Relaxed structures: C2/c BiVO4(010) on Fm-3m NdN(100)

1 cell of BiVO4(010) on 2 of NdN(100), with [101] along [001]; the film is strained by +0.7% and +0.5% in the plane and −0.2% along its normal. The learned potential PET-MAD placed the film on the substrate, for up to three pairs of terminations. DFT then relaxed up to 6 Å on each side of the interface, with the rest of the substrate held and the rest of the film rigid, and the same atoms of each slab alone.

The interface (8 Bi, 18 N, 18 Nd, 32 O and 8 V atoms), relaxed in r2SCAN+rVV10:
84
Lattice="3.6376 3.6376 0 -3.6376 3.6376 0 0 0 60.48" pbc="T T F"
Nd 0.001 0.001 7.584
Nd 0.001 3.639 7.584
N -1.821 5.45 7.702
N 1.816 5.45 7.702
N -0.002 0.002 10.078
N -0.002 3.64 10.078
Nd -1.817 1.819 10.179
Nd -1.817 5.456 10.179
Nd 0 0 12.84
N -1.819 1.819 12.84
N 1.819 1.819 12.84
Nd 0 3.638 12.84
N 0 0 15.412
Nd -1.819 1.819 15.412
Nd 1.819 1.819 15.412
N 0 3.638 15.412
Nd 0 0 17.985
N -1.819 1.819 17.985
N 1.819 1.819 17.985
Nd 0 3.638 17.985
N 0 0 20.557
Nd -1.819 1.819 20.557
Nd 1.819 1.819 20.557
N 0 3.638 20.557
Nd 0 0 23.129
N -1.819 1.819 23.129
N 1.819 1.819 23.129
Nd 0 3.638 23.129
Nd -1.82 1.819 25.725
N -3.617 3.631 25.715
N -0.019 3.647 25.716
Nd -1.819 5.454 25.724
N 1.793 1.912 28.131
N 1.852 5.38 28.135
Nd 0.01 3.633 28.296
Nd 3.626 3.637 28.296
O -3.185 3.448 30.775
O -0.434 3.915 30.773
V -1.812 3.696 31.729
Bi 1.823 3.703 31.829
O 1.507 1.551 32.614
O -1.502 2.216 32.637
O 3.245 3.357 33.595
O 0.402 4.045 33.591
V 0.011 5.521 34.481
Bi 0.007 1.882 34.569
O -2.254 2.279 35.424
O -1.36 5.122 35.423
O -0.417 0.494 36.519
O 0.44 3.27 36.518
Bi -1.809 3.702 37.438
V 1.829 3.7 37.441
O 2.257 2.293 38.354
O 1.398 5.107 38.352
O 0.44 0.474 39.386
O -0.418 3.287 39.391
V 0.012 1.88 40.302
Bi 0.013 5.516 40.306
O -1.38 1.451 41.222
O 1.402 2.312 41.222
O -3.198 3.27 42.286
O -0.417 4.132 42.287
V -1.808 3.7 43.209
Bi 1.828 3.702 43.206
O 1.398 1.469 44.12
O -1.38 2.293 44.122
O 3.219 3.287 45.159
O 0.44 4.112 45.155
Bi 0.013 1.879 46.074
V 0.012 5.518 46.07
O -2.236 2.312 46.99
O -1.38 5.088 46.99
O -0.461 0.462 48.084
O 0.48 3.302 48.086
Bi -1.806 3.701 49.029
V 1.83 3.702 49.033
O 2.22 2.233 49.922
O 1.44 5.171 49.92
O 0.353 0.357 50.856
O -0.337 3.416 50.862
Bi 0.006 5.525 51.711
V 0.013 1.885 51.751
O -1.319 1.611 52.693
O 1.357 2.155 52.686

The strained slab of C2/c BiVO4(010) alone (8 Bi, 32 O and 8 V atoms), relaxed in r2SCAN+rVV10:
48
Lattice="3.6376 3.6376 0 -3.6376 3.6376 0 0 0 35.84" pbc="T T F"
O -3.037 3.377 6.952
O -0.377 3.957 7.079
V -1.803 3.712 7.958
Bi 1.71 3.745 7.998
O 1.407 1.623 8.791
O -1.525 2.211 8.905
O 3.236 3.35 9.812
O 0.39 4.055 9.787
Bi -0.004 1.882 10.686
V 0.016 5.541 10.688
O -2.273 2.287 11.646
O -1.338 5.12 11.616
O -0.417 0.497 12.727
O 0.439 3.273 12.726
Bi -1.81 3.705 13.646
V 1.829 3.702 13.649
O 2.257 2.296 14.562
O 1.398 5.109 14.56
O 0.439 0.477 15.595
O -0.419 3.29 15.599
V 0.011 1.883 16.51
Bi 0.012 5.519 16.514
O -1.381 1.453 17.43
O 1.401 2.315 17.431
O -3.198 3.273 18.495
O -0.417 4.134 18.496
V -1.808 3.702 19.417
Bi 1.828 3.705 19.414
O 1.398 1.472 20.329
O -1.381 2.296 20.33
O 3.219 3.29 21.367
O 0.439 4.115 21.363
Bi 0.012 1.881 22.282
V 0.011 5.52 22.279
O -2.236 2.315 23.199
O -1.381 5.091 23.199
O -0.461 0.464 24.292
O 0.48 3.305 24.294
Bi -1.806 3.704 25.238
V 1.829 3.705 25.241
O 2.219 2.236 26.131
O 1.44 5.174 26.129
O 0.353 0.359 27.064
O -0.337 3.419 27.071
Bi 0.005 5.527 27.92
V 0.013 1.888 27.959
O -1.319 1.614 28.901
O 1.357 2.158 28.894

The interface (8 Bi, 18 N, 18 Nd, 32 O and 8 V atoms), relaxed in r2SCAN+rVV10:
84
Lattice="3.6376 3.6376 0 -3.6376 3.6376 0 0 0 60.48" pbc="T T F"
Nd 0.001 0.001 7.535
Nd 0.001 3.639 7.535
N -1.821 5.45 7.652
N 1.816 5.45 7.652
N -0.002 0.002 10.028
N -0.002 3.64 10.028
Nd -1.817 1.819 10.13
Nd -1.817 5.456 10.13
Nd 0 0 12.791
N -1.819 1.819 12.791
N 1.819 1.819 12.791
Nd 0 3.638 12.791
N 0 0 15.363
Nd -1.819 1.819 15.363
Nd 1.819 1.819 15.363
N 0 3.638 15.363
Nd 0 0 17.935
N -1.819 1.819 17.935
N 1.819 1.819 17.935
Nd 0 3.638 17.935
N 0 0 20.507
Nd -1.819 1.819 20.507
Nd 1.819 1.819 20.507
N 0 3.638 20.507
Nd 0 0 23.08
N -1.819 1.819 23.08
N 1.819 1.819 23.08
Nd 0 3.638 23.08
Nd 1.82 1.82 25.676
N 0.01 3.659 25.667
Nd 1.816 5.457 25.674
N -0.005 7.257 25.665
N -1.722 1.849 28.079
N 1.746 1.79 28.089
Nd 0 0.013 28.247
Nd -0.004 3.629 28.247
O 0.314 4.071 30.721
O -0.152 6.826 30.725
V 0.107 5.454 31.676
Bi 0.121 1.822 31.779
O -2.034 2.137 32.552
O -1.365 5.147 32.593
O 0.467 3.242 33.544
O -0.233 0.4 33.552
V 1.937 3.629 34.439
Bi -1.703 3.636 34.525
O 1.538 5.005 35.38
O -1.309 5.888 35.382
O -0.314 3.217 36.461
O -3.094 4.042 36.457
V 0.116 1.81 37.372
Bi 0.117 5.447 37.376
O -1.276 1.381 38.292
O 1.506 2.242 38.292
O -3.094 3.201 39.356
O -0.313 4.062 39.357
V -1.704 3.63 40.279
Bi 1.932 3.632 40.276
O -1.276 2.223 41.192
O -2.135 5.037 41.19
O 0.544 4.042 42.225
O -0.314 6.855 42.229
Bi 0.117 1.809 43.144
V 0.116 5.448 43.14
O -2.132 2.242 44.06
O -1.276 5.019 44.06
O -0.313 0.424 45.125
O 0.544 3.201 45.124
Bi -1.705 3.632 46.044
V 1.934 3.63 46.047
O 1.502 5.037 46.958
O -1.276 5.861 46.96
O -0.281 3.167 48.017
O -3.127 4.086 48.042
V 0.098 1.812 48.971
Bi 0.123 5.437 48.976
O -1.34 1.409 49.853
O 1.574 2.19 49.875
O -0.216 3.919 50.786
O 0.383 6.851 50.874
Bi 1.889 3.51 51.677
V -1.717 3.636 51.719
O -1.97 5.067 52.594
O -1.399 2.411 52.739

The strained slab of C2/c BiVO4(010) alone (8 Bi, 32 O and 8 V atoms), relaxed in r2SCAN+rVV10:
48
Lattice="3.6376 3.6376 0 -3.6376 3.6376 0 0 0 35.84" pbc="T T F"
O 0.448 4.223 6.903
O -0.128 6.884 7.035
V 0.115 5.455 7.911
Bi 0.081 1.69 7.953
O -1.432 5.025 8.743
O -2.023 2.095 8.858
O -0.232 0.372 9.746
O 0.484 3.22 9.771
Bi -1.693 3.617 10.647
V 1.925 3.636 10.649
O 1.544 4.99 11.608
O -1.296 5.914 11.576
O -0.305 3.219 12.671
O -3.085 4.043 12.667
V 0.125 1.812 13.583
Bi 0.126 5.448 13.586
O -1.267 1.382 14.503
O 1.515 2.243 14.503
O -3.085 3.202 15.567
O -0.304 4.063 15.568
V -1.695 3.631 16.49
Bi 1.941 3.633 16.487
O -1.267 2.224 17.402
O -2.127 5.038 17.401
O 0.553 4.043 18.435
O -0.305 6.856 18.44
Bi 0.126 1.81 19.355
V 0.125 5.449 19.351
O -2.123 2.243 20.271
O -1.267 5.02 20.271
O -0.304 0.425 21.336
O 0.553 3.202 21.335
Bi -1.696 3.634 22.255
V 1.942 3.631 22.258
O 1.511 5.038 23.169
O -1.267 5.862 23.171
O -0.273 3.168 24.228
O -3.118 4.087 24.253
V 0.107 1.813 25.181
Bi 0.132 5.438 25.187
O -1.332 1.41 26.063
O 1.582 2.192 26.085
O -0.207 3.92 26.997
O 0.392 6.852 27.084
Bi 1.898 3.511 27.888
V -1.709 3.638 27.929
O -1.961 5.068 28.805
O -1.39 2.412 28.95
